Relaxed surfaces of Ir3Si7 (Im-3m)

Miller indices refer to the conventional cell with roughly a = 8.3 Å. A slab's termination, or an adsorbate's site, needn't be the most stable one. Unless it was free, the lattice is the bulk crystal's, which may come from another functional.

A (211) slab (18 Ir and 42 Si atoms), relaxed in r2SCAN:
60
Lattice="7.266 0 0 0 11.8653 0 0 0 24.5956" pbc="T T F"
Si 0.358 5.866 7.278
Si 5.526 8.421 7.574
Si 1.252 10.228 8.032
Si 1.172 1.584 8.075
Si 5.43 0.005 8.41
Ir 0.807 7.877 8.394
Si 3.176 7.891 8.442
Ir 2.936 11.859 8.363
Ir 0.825 3.941 8.456
Si 3.145 3.977 8.528
Si 4.025 1.927 9.369
Ir 6.443 9.815 9.444
Si 3.98 9.957 9.405
Ir 6.454 1.962 9.484
Si 5.957 4.404 9.519
Si 1.593 5.924 9.545
Ir 4.021 5.928 9.508
Si 6.115 7.336 9.742
Si 2.31 0.008 10.619
Si 1.178 2.943 10.62
Si 1.184 8.91 10.597
Si 7.223 11.835 10.565
Si 3.637 7.434 11.411
Si 3.665 4.434 11.454
Ir 3.191 2.003 11.737
Ir 5.628 5.937 11.679
Si 5.646 9.868 11.744
Si 5.646 1.989 11.756
Si 0.788 5.913 11.754
Ir 3.193 9.871 11.751
Si 4.056 0.02 12.842
Si 6.464 3.944 12.84
Ir 1.651 7.927 12.845
Ir 1.653 3.93 12.859
Si 6.464 7.93 12.852
Ir 6.482 11.861 12.917
Si 1.179 1.499 13.142
Si 1.207 10.364 13.185
Si 3.666 2.99 13.976
Si 2.534 5.924 13.977
Si 4.887 5.963 14.031
Si 3.66 8.888 13.998
Si 5.995 10.462 14.854
Ir 0.823 0.005 15.087
Si 3.251 0.009 15.05
Si 6.153 1.529 15.077
Ir 5.656 3.97 15.112
Si 0.819 4.005 15.226
Si 0.864 7.841 15.19
Ir 5.667 7.983 15.152
Si 1.699 1.956 16.068
Ir 4.019 1.992 16.14
Ir 1.908 5.939 16.233
Si 6.68 5.927 16.186
Si 1.668 9.907 16.154
Ir 4.037 9.921 16.202
Si 3.672 4.349 16.521
Si 3.592 7.57 16.563
Si 6.584 9.377 17.022
Si 4.486 0.066 17.318

A (111) slab (30 Ir and 70 Si atoms), relaxed in r2SCAN:
100
Lattice="11.8653 0 0 5.9326 10.2756 0 0 0 26.4795" pbc="T T F"
Si 0 0 7.28
Ir 2.135 1.232 8.114
Ir 9.731 1.232 8.114
Ir 5.933 7.811 8.114
Si 11.865 4.598 8.246
Si 9.915 7.977 8.246
Si 13.816 7.977 8.246
Si 4.464 0.739 8.367
Si 7.401 0.739 8.367
Si 2.872 3.496 8.367
Si 8.993 3.496 8.367
Si 4.341 6.04 8.367
Si 7.524 6.04 8.367
Si 11.865 2.215 8.661
Si 7.851 9.168 8.661
Si 15.879 9.168 8.661
Ir 9.897 5.714 8.916
Ir 13.833 5.714 8.916
Ir 11.865 9.123 8.916
Si 11.865 6.85 9.702
Si 5.933 3.425 9.875
Ir 5.933 1.123 10.415
Si 2.005 1.157 10.429
Si 9.861 1.157 10.429
Ir 3.939 4.576 10.415
Ir 7.926 4.576 10.415
Si 5.933 7.961 10.429
Si 10.377 4.244 10.806
Si 13.354 4.244 10.806
Si 8.864 6.864 10.806
Si 14.866 6.864 10.806
Si 10.353 9.442 10.806
Si 13.378 9.442 10.806
Si 3.913 2.259 11.227
Si 7.952 2.259 11.227
Ir 11.865 2.306 11.228
Si 5.933 5.757 11.227
Ir 7.929 9.123 11.228
Ir 15.801 9.123 11.228
Si 0 0 12.04
Si 11.865 6.85 12.046
Ir 11.865 4.521 12.798
Ir 9.848 8.015 12.798
Ir 13.883 8.015 12.798
Si 5.933 1.124 12.866
Si 3.94 4.576 12.866
Si 7.926 4.576 12.866
Si 2.952 0 13.24
Si 8.913 0 13.24
Si 1.476 2.557 13.24
Si 10.389 2.557 13.24
Si 4.457 7.719 13.24
Si 7.409 7.719 13.24
Si 9.872 5.7 13.614
Si 13.858 5.7 13.614
Si 11.865 9.152 13.614
Ir 3.915 2.26 13.681
Ir 7.95 2.26 13.681
Ir 5.933 5.755 13.681
Si 0 0 14.44
Si 5.933 3.425 14.434
Ir 1.997 1.153 15.252
Ir 9.868 1.153 15.252
Si 11.865 4.518 15.253
Ir 5.933 7.97 15.252
Si 9.846 8.016 15.253
Si 13.885 8.016 15.253
Si 4.42 0.833 15.674
Si 7.445 0.833 15.674
Si 2.932 3.411 15.674
Si 8.934 3.411 15.674
Si 4.444 6.031 15.674
Si 7.421 6.031 15.674
Si 11.865 2.315 16.051
Ir 9.871 5.699 16.064
Ir 13.859 5.699 16.064
Si 7.937 9.118 16.051
Si 15.793 9.118 16.051
Ir 11.865 9.153 16.064
Si 11.865 6.85 16.605
Si 5.933 3.425 16.778
Ir 5.933 1.153 17.563
Ir 3.965 4.561 17.563
Ir 7.901 4.561 17.563
Si 1.919 1.108 17.818
Si 9.947 1.108 17.818
Si 5.933 8.06 17.818
Si 10.273 4.236 18.112
Si 13.457 4.236 18.112
Si 8.805 6.779 18.112
Si 14.926 6.779 18.112
Si 10.397 9.536 18.112
Si 13.334 9.536 18.112
Si 3.982 2.299 18.233
Si 7.883 2.299 18.233
Si 5.933 5.678 18.233
Ir 11.865 2.465 18.366
Ir 8.067 9.043 18.366
Ir 15.663 9.043 18.366
Si 0 0 19.199

A (211) slab (18 Ir and 42 Si atoms), relaxed in r2SCAN with the first 20 atoms held:
60
Lattice="7.266 0 0 0 11.8653 0 0 0 23.7393" pbc="T T F"
Si 3.633 2.966 10.585
Si 2.447 5.933 10.585
Si 4.819 5.933 10.585
Si 3.633 8.899 10.585
Si 6.055 1.483 11.442
Si 6.055 10.382 11.442
Ir 0.782 0 11.691
Si 3.238 0 11.704
Si 0.816 3.935 11.739
Ir 5.626 3.924 11.745
Si 0.816 7.93 11.739
Ir 5.626 7.941 11.745
Si 1.606 1.998 12.857
Ir 4.062 2.008 12.851
Ir 1.64 5.933 12.904
Si 6.45 5.933 12.892
Si 1.606 9.867 12.857
Ir 4.062 9.857 12.851
Si 3.633 4.449 13.154
Si 3.633 7.416 13.154
Si 1.588 4.567 6.858
Si 1.588 7.299 6.858
Si 6.918 0 7.093
Si 2.113 0 7.648
Si 3.679 4.318 7.936
Si 3.679 7.547 7.936
Si 5.598 1.839 8.137
Si 5.598 10.026 8.137
Ir 3.224 1.963 8.43
Ir 5.434 5.933 8.394
Ir 3.224 9.902 8.43
Si 0.578 5.933 8.601
Si 6.42 3.862 9.296
Si 6.42 8.003 9.296
Si 4.073 0 9.492
Ir 6.462 0 9.547
Ir 1.633 3.917 9.474
Ir 1.633 7.949 9.474
Si 1.163 1.513 9.678
Si 1.163 10.352 9.678
Si 0.014 0 14.006
Si 4.906 0 13.956
Si 6.078 2.956 13.968
Si 6.078 8.909 13.968
Si 1.251 4.487 15.031
Si 1.251 7.378 15.031
Ir 0.822 1.98 15.118
Ir 3.23 5.933 15.088
Ir 0.822 9.886 15.118
Si 3.252 1.978 15.232
Si 5.703 5.933 15.16
Si 3.252 9.887 15.232
Si 1.836 0 15.981
Ir 6.408 3.894 16.056
Si 4.117 4.035 16.101
Si 4.117 7.83 16.101
Ir 6.408 7.972 16.056
Ir 4.316 0 16.213
Si 6.075 1.595 16.52
Si 6.075 10.27 16.52

A (332) slab (36 Ir and 84 Si atoms), relaxed in r2SCAN:
120
Lattice="11.8653 0 0 0 13.9132 0 0 0 25.6366" pbc="T T F"
Si 4.207 12.507 7.256
Si 7.658 12.507 7.256
Si 1.146 9.422 7.859
Si 10.719 9.422 7.859
Ir 5.933 13.889 7.943
Si 5.933 4.718 8.022
Si 5.933 9.349 8.004
Si 3.109 8.296 8.122
Si 8.756 8.296 8.122
Ir 3.8 6.019 8.478
Ir 8.066 6.019 8.478
Ir 4.016 10.549 8.478
Ir 7.849 10.549 8.478
Si 1.503 5.568 8.88
Si 10.362 5.568 8.88
Si 5.933 7.118 8.864
Ir 5.933 2.51 9.029
Si 5.933 11.847 9.076
Si 1.939 2.55 9.195
Si 9.926 2.55 9.195
Si 4.283 0.69 9.497
Si 7.582 0.69 9.497
Si 3.968 3.815 9.452
Si 7.898 3.815 9.452
Ir 0 3.813 9.645
Si 0 8.435 9.764
Si 0 13.134 9.796
Si 2.895 12.071 10.015
Si 8.97 12.071 10.015
Ir 1.963 0.439 10.195
Ir 9.902 0.439 10.195
Ir 2.031 9.716 10.164
Ir 9.834 9.716 10.164
Si 4.426 9.486 10.627
Si 7.439 9.486 10.627
Si 0 10.931 10.723
Si 0 1.697 10.817
Ir 0 6.283 10.775
Si 3.923 6.371 10.779
Si 7.942 6.371 10.779
Si 5.933 2.942 11.327
Ir 5.933 7.626 11.331
Si 2.005 7.601 11.368
Si 9.861 7.601 11.368
Si 5.933 12.267 11.358
Si 1.492 4.442 11.503
Si 10.373 4.442 11.503
Si 2.987 1.899 11.906
Si 8.878 1.899 11.906
Ir 3.927 4.211 11.949
Ir 7.938 4.211 11.949
Ir 3.899 13.508 11.871
Ir 7.966 13.508 11.871
Si 5.933 0.837 12.419
Si 1.477 13.253 12.362
Si 10.389 13.253 12.362
Si 5.933 5.487 12.495
Ir 5.933 10.086 12.504
Si 2.002 10.123 12.566
Si 9.864 10.123 12.566
Si 0 2.102 13.141
Ir 0 11.416 13.133
Si 3.931 11.379 13.071
Si 7.934 11.379 13.071
Si 0 6.752 13.218
Si 4.456 8.25 13.275
Si 7.409 8.25 13.275
Ir 2.006 3.378 13.688
Ir 9.859 3.378 13.688
Si 2.946 5.69 13.73
Si 8.919 5.69 13.73
Ir 2.034 7.994 13.766
Ir 9.832 7.994 13.766
Si 4.441 3.147 14.134
Si 7.424 3.147 14.134
Si 0 4.647 14.309
Si 0 9.235 14.278
Ir 0 13.876 14.306
Si 3.928 13.901 14.268
Si 7.937 13.901 14.268
Si 5.933 5.892 14.82
Si 2.009 1.218 14.858
Si 9.856 1.218 14.858
Ir 5.933 1.306 14.862
Si 5.933 10.571 14.914
Si 1.506 12.016 15.01
Si 10.359 12.016 15.01
Ir 3.969 7.15 15.442
Ir 7.896 7.15 15.442
Ir 3.902 11.787 15.473
Ir 7.963 11.787 15.473
Si 3.037 9.431 15.621
Si 8.828 9.431 15.621
Si 5.933 8.368 15.841
Si 5.933 13.067 15.873
Ir 5.933 3.776 15.992
Si 1.649 6.899 16.139
Si 10.216 6.899 16.139
Si 1.965 3.774 16.185
Si 9.9 3.774 16.185
Si 3.993 5.039 16.441
Si 7.872 5.039 16.441
Ir 0 5.079 16.608
Si 0 9.656 16.561
Si 0 0.471 16.773
Si 4.429 2.021 16.757
Si 7.436 2.021 16.757
Ir 2.133 1.57 17.159
Ir 9.732 1.57 17.159
Ir 1.917 10.954 17.159
Ir 9.949 10.954 17.159
Si 2.824 13.207 17.515
Si 9.041 13.207 17.515
Si 0 2.871 17.615
Si 0 12.153 17.633
Ir 0 7.614 17.694
Si 4.787 12.08 17.778
Si 7.078 12.08 17.778
Si 1.726 8.995 18.38
Si 10.14 8.995 18.38

A (332) slab (36 Ir and 84 Si atoms), relaxed in r2SCAN with the first 47 atoms held:
120
Lattice="11.8653 0 0 0 13.9132 0 0 0 25.226" pbc="T T F"
Si 4.449 9.486 10.738
Si 7.416 9.486 10.738
Si 0 1.691 10.911
Ir 0 6.285 10.868
Si 3.935 6.337 10.893
Si 7.93 6.337 10.893
Si 0 10.984 10.874
Si 5.933 2.93 11.495
Si 1.998 7.576 11.477
Ir 5.933 7.628 11.501
Si 9.867 7.576 11.477
Si 5.933 12.222 11.458
Si 1.483 4.427 11.632
Si 10.382 4.427 11.632
Si 2.966 1.897 12.079
Si 8.899 1.897 12.079
Ir 3.924 4.203 12.107
Ir 7.941 4.203 12.107
Ir 3.924 13.505 12.051
Ir 7.941 13.505 12.051
Si 1.483 13.281 12.526
Si 10.382 13.281 12.526
Si 5.933 0.865 12.663
Si 5.933 5.485 12.7
Si 1.998 10.132 12.681
Ir 5.933 10.079 12.657
Si 9.867 10.132 12.681
Si 0 2.104 13.247
Si 0 6.724 13.284
Ir 0 11.423 13.29
Si 3.935 11.371 13.265
Si 7.93 11.371 13.265
Si 4.449 8.221 13.421
Si 7.416 8.221 13.421
Ir 2.008 3.386 13.84
Ir 9.857 3.386 13.84
Si 2.966 5.692 13.868
Si 8.899 5.692 13.868
Ir 2.008 7.998 13.896
Ir 9.857 7.998 13.896
Si 4.449 3.162 14.315
Si 7.416 3.162 14.315
Ir 0 13.874 14.446
Si 3.935 0.013 14.47
Si 7.93 0.013 14.47
Si 0 4.659 14.452
Si 0 9.28 14.488
Si 4.757 1.98 6.87
Si 7.108 1.98 6.87
Ir 0 12.502 7.546
Si 3.916 12.922 7.699
Si 7.95 12.922 7.699
Si 1.793 0.203 7.838
Si 10.072 0.203 7.838
Ir 5.933 0.088 8.113
Si 5.933 4.791 8.13
Si 5.933 9.445 8.074
Si 1.624 10.931 8.067
Si 10.242 10.931 8.067
Si 3.162 8.333 8.509
Si 8.703 8.333 8.509
Ir 3.796 6.046 8.591
Ir 8.069 6.046 8.591
Ir 3.956 10.635 8.586
Ir 7.909 10.635 8.586
Si 1.893 2.422 8.93
Si 9.972 2.422 8.93
Si 1.519 5.481 8.964
Si 10.347 5.481 8.964
Si 5.933 7.186 9.019
Si 5.933 11.872 9.145
Ir 5.933 2.57 9.154
Si 3.888 3.77 9.558
Si 7.977 3.77 9.558
Ir 0 3.772 9.735
Si 0 13.054 9.789
Si 4.411 0.73 9.869
Si 7.454 0.73 9.869
Si 0 8.472 9.934
Ir 2.006 9.715 10.253
Ir 9.86 9.715 10.253
Si 2.953 12.047 10.3
Si 8.913 12.047 10.3
Ir 1.989 0.407 10.359
Ir 9.877 0.407 10.359
Si 1.99 1.231 15.005
Si 9.875 1.231 15.005
Si 5.933 5.914 15.011
Ir 5.933 1.312 15.086
Si 5.933 10.555 15.112
Si 1.477 11.976 15.196
Si 10.388 11.976 15.196
Ir 3.955 7.17 15.581
Ir 7.91 7.17 15.581
Ir 3.918 11.807 15.613
Ir 7.947 11.807 15.613
Si 3.018 9.42 15.823
Si 8.848 9.42 15.823
Si 5.933 8.348 16.009
Si 5.933 12.994 15.994
Ir 5.933 3.805 16.17
Si 1.445 7.15 16.196
Si 10.42 7.15 16.196
Si 1.933 3.796 16.366
Si 9.932 3.796 16.366
Si 3.966 5.072 16.596
Si 7.9 5.072 16.596
Ir 0 5.195 16.69
Si 0 9.479 16.82
Si 4.401 2.08 16.94
Si 7.464 2.08 16.94
Si 0 0.406 16.951
Ir 1.873 10.962 17.241
Ir 9.992 10.962 17.241
Ir 2.136 1.548 17.307
Ir 9.73 1.548 17.307
Si 2.832 13.129 17.392
Si 9.033 13.129 17.392
Si 0 2.867 17.768
Si 0 12.09 17.921

A (321) slab (30 Ir and 70 Si atoms), relaxed in r2SCAN:
100
Lattice="7.266 0 0 -2.422 18.1245 0 0 0 26.6528" pbc="T T F"
Si -1.121 15.711 7.446
Si 1.316 0.63 7.817
Si 0.39 5.035 7.825
Ir 0.679 17.07 7.859
Si 3.149 17.108 7.939
Ir 4.237 15.023 8.481
Ir 0.908 2.918 8.607
Si 5.539 7.542 8.571
Si 1.784 14.964 8.606
Si 3.226 2.94 8.7
Si 4.131 0.769 9.13
Si -1.324 13.051 9.065
Ir 6.562 0.775 9.247
Ir 0.791 6.835 9.294
Si 3.172 6.845 9.347
Si 1.191 9.221 9.382
Si 1.007 12.5 9.606
Si 6.013 3.196 9.728
Si 1.623 4.696 10.048
Ir 4.049 4.715 10.015
Ir 2.863 10.78 9.987
Si 5.342 10.826 9.98
Si 4.926 16.716 9.973
Si 0.017 16.754 10.08
Si 1.254 1.545 10.548
Si 6.107 6.091 10.519
Ir -0.855 8.591 10.68
Si 3.939 8.724 10.66
Si 3.27 14.633 10.693
Ir 0.807 14.625 10.858
Si 3.938 12.47 11.413
Si 5.697 0.432 11.463
Ir 3.254 0.456 11.471
Ir -0.858 12.566 11.515
Si 3.705 2.89 11.646
Si 1.16 7.448 11.65
Ir 5.66 4.331 12.146
Si 0.819 4.289 12.22
Si 3.653 5.841 12.181
Si -0.104 10.375 12.185
Si 2.27 10.382 12.215
Si -1.237 14.883 12.194
Si 1.635 16.398 12.243
Ir 4.063 16.38 12.24
Si 1.162 13.222 12.797
Si -1.186 17.806 12.775
Ir 1.687 2.136 12.929
Si 6.498 2.15 12.899
Ir 3.172 8.191 12.961
Si 5.634 8.182 12.96
Ir 1.672 6.049 13.692
Si -0.79 6.059 13.693
Ir 3.157 12.105 13.724
Si 5.612 12.091 13.754
Si 3.682 1.018 13.856
Si 3.608 14.559 13.878
Si 2.574 3.858 14.438
Si 4.025 9.952 14.432
Ir -1.641 15.985 14.413
Si 0.787 15.967 14.409
Si 4.948 3.866 14.468
Si 1.191 8.4 14.472
Ir -0.816 9.909 14.506
Si 3.659 17.482 14.458
Si 3.684 6.792 15.003
Si 1.139 11.351 15.007
Ir 5.702 1.675 15.138
Si 0.905 1.771 15.24
Si -0.853 13.809 15.19
Ir 1.59 13.785 15.182
Ir 1.615 17.74 15.795
Si 0.905 5.517 15.993
Ir 5.699 5.649 15.972
Si -0.848 17.732 15.959
Si 6.003 8.15 16.133
Si 3.59 12.696 16.105
Ir 0.795 9.525 16.637
Si 3.221 9.544 16.605
Si 2.405 15.612 16.573
Si 6.768 3.414 16.673
Ir 1.981 3.461 16.666
Si 4.762 15.65 16.679
Si -1.169 11.044 16.925
Si 3.837 1.741 17.047
Si 3.653 5.02 17.271
Si 1.672 7.396 17.305
Ir 4.053 7.405 17.358
Ir -1.718 13.465 17.406
Si 0.713 13.472 17.523
Si 6.168 1.189 17.588
Si 1.618 11.3 17.953
Ir 3.936 11.322 18.046
Si 0.638 17.401 18.047
Si -0.695 6.699 18.082
Ir -1.815 17.342 18.172
Si -0.727 15.257 18.714
Si 4.454 9.205 18.827
Si 3.528 13.611 18.836
Ir 1.743 15.295 18.794
Si 3.543 16.654 19.206

A (210) slab (36 Ir and 84 Si atoms), relaxed in r2SCAN:
120
Lattice="8.39 0 0 0 18.7606 0 0 0 25.5764" pbc="T T F"
Si 4.195 5.694 7.347
Si 0 1.998 7.631
Si 1.21 8.999 7.595
Si 7.18 8.999 7.595
Ir 4.195 3.334 7.653
Ir 4.195 15.626 7.695
Si 2.159 16.814 8.041
Si 6.231 16.814 8.041
Si 2.843 13.751 8.116
Si 5.547 13.751 8.116
Si 0 12.307 8.161
Si 2.876 1.407 8.265
Si 5.514 1.407 8.265
Ir 2.82 7.486 8.268
Ir 5.57 7.486 8.268
Si 1.22 5.71 8.659
Si 7.17 5.71 8.659
Ir 4.195 18.181 8.702
Si 0 0.097 8.847
Si 4.195 9.484 8.789
Ir 4.195 11.944 8.786
Ir 0 16.488 9.18
Si 2.652 3.853 9.348
Si 5.738 3.853 9.348
Ir 0 10.021 9.445
Si 2.099 11.271 9.842
Si 6.291 11.271 9.842
Si 1.291 14.45 9.851
Si 7.099 14.45 9.851
Si 4.195 6.582 10.014
Si 4.195 15.986 9.959
Ir 1.34 1.919 10.064
Ir 7.05 1.919 10.064
Si 1.425 8.143 10.097
Si 6.965 8.143 10.097
Si 2.774 0.036 10.565
Si 5.616 0.036 10.565
Ir 0 12.464 10.63
Ir 0 6.295 10.757
Si 4.195 13.135 10.842
Si 0 3.81 10.886
Si 1.391 16.933 11.132
Si 6.999 16.933 11.132
Ir 4.195 4.441 11.226
Ir 4.195 10.67 11.178
Ir 2.816 15.013 11.781
Ir 5.574 15.013 11.781
Si 0 0.91 11.866
Si 2.801 2.522 11.867
Si 5.589 2.522 11.867
Si 2.105 5.631 11.881
Si 6.285 5.631 11.881
Si 2.828 8.798 11.883
Si 5.562 8.798 11.883
Si 0 10.337 11.923
Ir 4.195 0.602 12.465
Ir 4.195 6.864 12.493
Si 1.414 13.125 12.484
Si 6.976 13.125 12.484
Si 4.195 16.858 12.701
Si 0 7.531 12.875
Ir 0 5.026 13.111
Si 2.781 11.264 13.092
Si 5.609 11.264 13.092
Ir 0 17.524 13.083
Si 1.394 3.107 13.71
Si 6.996 3.107 13.71
Si 4.195 4.718 13.71
Si 4.195 14.052 13.654
Si 1.367 15.591 13.693
Si 7.023 15.591 13.693
Si 2.09 18.758 13.695
Si 6.3 18.758 13.695
Ir 1.379 9.376 13.795
Ir 7.011 9.376 13.795
Ir 0 1.187 14.35
Si 2.804 7.456 14.444
Si 5.586 7.456 14.444
Ir 0 13.719 14.398
Si 4.195 1.818 14.69
Si 0 11.254 14.734
Ir 4.195 18.093 14.819
Ir 4.195 11.924 14.946
Si 1.421 5.592 15.012
Si 6.969 5.592 15.012
Ir 2.855 3.709 15.512
Ir 5.535 3.709 15.512
Si 2.77 16.245 15.48
Si 5.62 16.245 15.48
Si 0 8.402 15.618
Si 0 17.807 15.562
Si 2.904 9.939 15.725
Si 5.486 9.939 15.725
Si 2.096 13.118 15.734
Si 6.294 13.118 15.734
Ir 4.195 14.368 16.131
Si 1.543 1.775 16.228
Si 6.847 1.775 16.228
Ir 4.195 7.901 16.396
Si 4.195 5.531 16.729
Ir 0 12.444 16.791
Si 0 14.905 16.787
Ir 0 6.208 16.875
Si 2.975 18.679 16.917
Si 5.415 18.679 16.917
Si 1.319 4.221 17.312
Si 7.071 4.221 17.312
Ir 1.375 16.903 17.309
Ir 7.015 16.903 17.309
Si 4.195 12.082 17.416
Si 2.036 7.575 17.535
Si 6.354 7.575 17.535
Si 1.352 10.638 17.46
Si 7.038 10.638 17.46
Ir 0 2.294 17.923
Si 4.195 3.63 17.945
Ir 0 8.763 17.881
Si 2.985 15.39 17.982
Si 5.405 15.39 17.982
Si 0 18.695 18.23

A (111) slab (30 Ir and 70 Si atoms), relaxed in r2SCAN with the first 34 atoms held:
100
Lattice="11.8653 0 0 5.9326 10.2756 0 0 0 25.6725" pbc="T T F"
Si 5.933 3.425 11.197
Si 11.865 6.85 11.247
Ir 5.933 1.106 12.004
Si 1.998 1.153 12.037
Si 9.867 1.153 12.037
Ir 3.924 4.585 12.004
Ir 7.941 4.585 12.004
Si 5.933 7.969 12.037
Si 10.382 4.282 12.433
Si 13.348 4.282 12.433
Si 8.899 6.85 12.433
Si 14.832 6.85 12.433
Si 10.382 9.419 12.433
Si 13.348 9.419 12.433
Si 3.935 2.272 12.828
Si 7.93 2.272 12.828
Si 5.933 5.732 12.828
Ir 11.865 2.319 12.862
Ir 7.941 9.116 12.862
Ir 15.79 9.116 12.862
Si 11.865 6.85 13.619
Si 0 0 13.669
Ir 11.865 4.531 14.426
Ir 9.857 8.01 14.426
Ir 13.874 8.01 14.426
Si 5.933 1.118 14.459
Si 3.935 4.579 14.459
Si 7.93 4.579 14.459
Si 2.966 0 14.855
Si 8.899 0 14.855
Si 1.483 2.569 14.855
Si 10.382 2.569 14.855
Si 4.449 7.707 14.855
Si 7.416 7.707 14.855
Ir 11.865 4.242 7.325
Ir 9.606 8.155 7.325
Ir 14.125 8.155 7.325
Si 5.933 1.099 7.511
Si 3.918 4.588 7.511
Si 7.947 4.588 7.511
Si 3.109 0.098 7.611
Si 8.756 0.098 7.611
Si 1.64 2.644 7.611
Si 10.225 2.644 7.611
Si 4.463 7.534 7.611
Si 7.402 7.534 7.611
Si 10.051 5.803 7.788
Si 13.679 5.803 7.788
Si 11.865 8.945 7.788
Ir 3.969 2.292 8.111
Ir 7.896 2.292 8.111
Ir 5.933 5.692 8.111
Si 5.933 3.425 8.852
Si 0 0 9.108
Ir 2.002 1.156 9.594
Ir 9.863 1.156 9.594
Si 11.865 4.545 9.625
Ir 5.933 7.964 9.594
Si 9.869 8.003 9.625
Si 13.862 8.003 9.625
Si 4.451 0.828 10.02
Si 7.414 0.828 10.02
Si 2.942 3.441 10.02
Si 8.923 3.441 10.02
Si 4.424 6.007 10.02
Si 7.442 6.007 10.02
Si 11.865 2.336 10.427
Ir 9.867 5.697 10.406
Ir 13.864 5.697 10.406
Si 7.956 9.108 10.427
Si 15.775 9.108 10.427
Ir 11.865 9.158 10.406
Ir 3.892 2.247 15.203
Ir 7.973 2.247 15.203
Si 9.856 5.69 15.239
Si 13.874 5.69 15.239
Ir 5.933 5.781 15.203
Si 11.865 9.17 15.239
Si 5.933 3.425 15.786
Si 0 0 16.014
Ir 1.975 1.14 16.781
Ir 9.89 1.14 16.781
Ir 5.933 7.995 16.781
Si 11.865 4.607 16.98
Si 9.922 7.972 16.98
Si 13.808 7.972 16.98
Si 4.406 1.049 17.41
Si 7.459 1.049 17.41
Si 11.865 2.242 17.418
Si 3.111 3.291 17.41
Si 8.754 3.291 17.41
Si 4.638 5.936 17.41
Si 7.227 5.936 17.41
Si 7.874 9.155 17.418
Si 15.856 9.155 17.418
Ir 9.726 5.615 17.545
Ir 14.004 5.615 17.545
Ir 11.865 9.321 17.545
Si 5.933 3.425 18.041
Si 11.865 6.85 18.219

A (210) slab (36 Ir and 84 Si atoms), relaxed in r2SCAN with the first 46 atoms held:
120
Lattice="8.39 0 0 0 18.7606 0 0 0 26.8207" pbc="T T F"
Si 0 7.504 11.218
Si 4.195 16.885 11.218
Ir 0 5.022 11.492
Si 2.782 11.276 11.525
Si 5.608 11.276 11.525
Ir 0 17.549 11.551
Si 1.413 3.12 12.137
Si 6.977 3.12 12.137
Si 2.098 0 12.156
Si 6.293 0 12.156
Si 4.195 4.69 12.156
Ir 1.355 9.38 12.156
Ir 7.035 9.38 12.156
Si 4.195 14.07 12.156
Si 1.413 15.64 12.176
Si 6.977 15.64 12.176
Ir 0 1.212 12.762
Si 2.782 7.485 12.788
Si 5.608 7.485 12.788
Ir 0 13.738 12.821
Si 4.195 1.876 13.094
Si 0 11.256 13.094
Si 1.413 5.647 13.401
Si 6.977 5.647 13.401
Ir 4.195 11.921 13.427
Ir 4.195 18.155 13.368
Ir 2.84 3.752 14.032
Ir 5.55 3.752 14.032
Si 0 8.442 14.032
Si 2.098 13.132 14.032
Si 6.293 13.132 14.032
Si 2.782 16.253 14.013
Si 5.608 16.253 14.013
Si 0 17.823 14.032
Si 2.782 10.012 14.052
Si 5.608 10.012 14.052
Ir 4.195 14.344 14.638
Si 1.413 1.857 14.664
Si 6.977 1.857 14.664
Ir 4.195 8.11 14.697
Si 4.195 5.628 14.971
Si 0 15.008 14.971
Ir 0 12.527 15.244
Si 2.782 0.019 15.277
Si 5.608 0.019 15.277
Ir 0 6.292 15.303
Si 6.669 5.909 7.547
Si 0.003 0.061 7.641
Ir 8.369 9.995 8.033
Ir 0.003 16.436 7.989
Si 5.672 3.712 8.064
Si 6.907 8.153 8.297
Si 2.027 11.16 8.398
Si 6.332 11.189 8.396
Ir 7.018 1.87 8.537
Si 1.263 8.152 8.519
Ir 1.357 1.791 8.61
Si 1.267 14.496 8.655
Si 7.137 14.505 8.679
Si 3.002 0.102 8.9
Si 5.429 0.109 8.896
Ir 0.026 6.296 9.111
Ir 8.384 12.497 9.067
Si 0.091 3.814 9.164
Ir 4.191 10.919 9.521
Si 4.191 13.266 9.463
Si 6.828 17.01 9.65
Si 1.577 17.008 9.651
Ir 4.233 4.396 9.788
Si 2.153 5.635 10.097
Si 6.262 5.674 10.213
Si 2.925 8.803 10.203
Si 5.506 8.789 10.189
Si 0.009 0.957 10.291
Si 2.825 2.524 10.271
Si 5.591 2.471 10.336
Si 8.383 10.315 10.313
Ir 2.821 15.012 10.374
Ir 5.567 15.015 10.374
Si 1.408 13.12 10.926
Si 6.978 13.119 10.929
Ir 4.205 0.628 11.017
Ir 4.191 6.857 10.951
Si 2.069 7.497 15.761
Ir 1.336 16.873 15.835
Ir 7.014 16.857 15.835
Si 4.233 2.802 15.877
Si 1.397 10.644 15.866
Si 7.009 10.616 15.917
Si 4.172 12.189 15.913
Si 1.309 4.321 15.984
Si 7.073 4.283 15.982
Si 6.271 7.518 16.078
Ir 0.023 8.721 16.488
Si 2.661 14.944 16.512
Ir 0.043 2.318 16.608
Si 5.723 14.92 16.577
Si 4.391 9.374 16.906
Si 8.321 18.725 16.876
Ir 4.163 0.654 17.114
Ir 4.115 6.841 17.084
Si 1.259 13.082 17.31
Si 7.186 13.07 17.311
Ir 5.543 11.385 17.577
Si 5.389 17.375 17.586
Si 2.899 4.906 17.697
Ir 2.804 11.208 17.712
Si 2.857 17.462 17.717
Si 2.184 1.999 17.776
Si 5.652 5.092 17.8
Si 7.971 6.427 17.785
Si 6.383 1.849 18.001
Ir 4.307 3.15 18.155
Si 1.845 7.343 18.207
Ir 4.123 15.436 18.243
Si 1.08 9.761 18.344
Si 0.519 16.851 18.286
Si 4.178 13.064 18.571
Si 7.014 18.389 18.959
Si 3.418 8.991 19.142
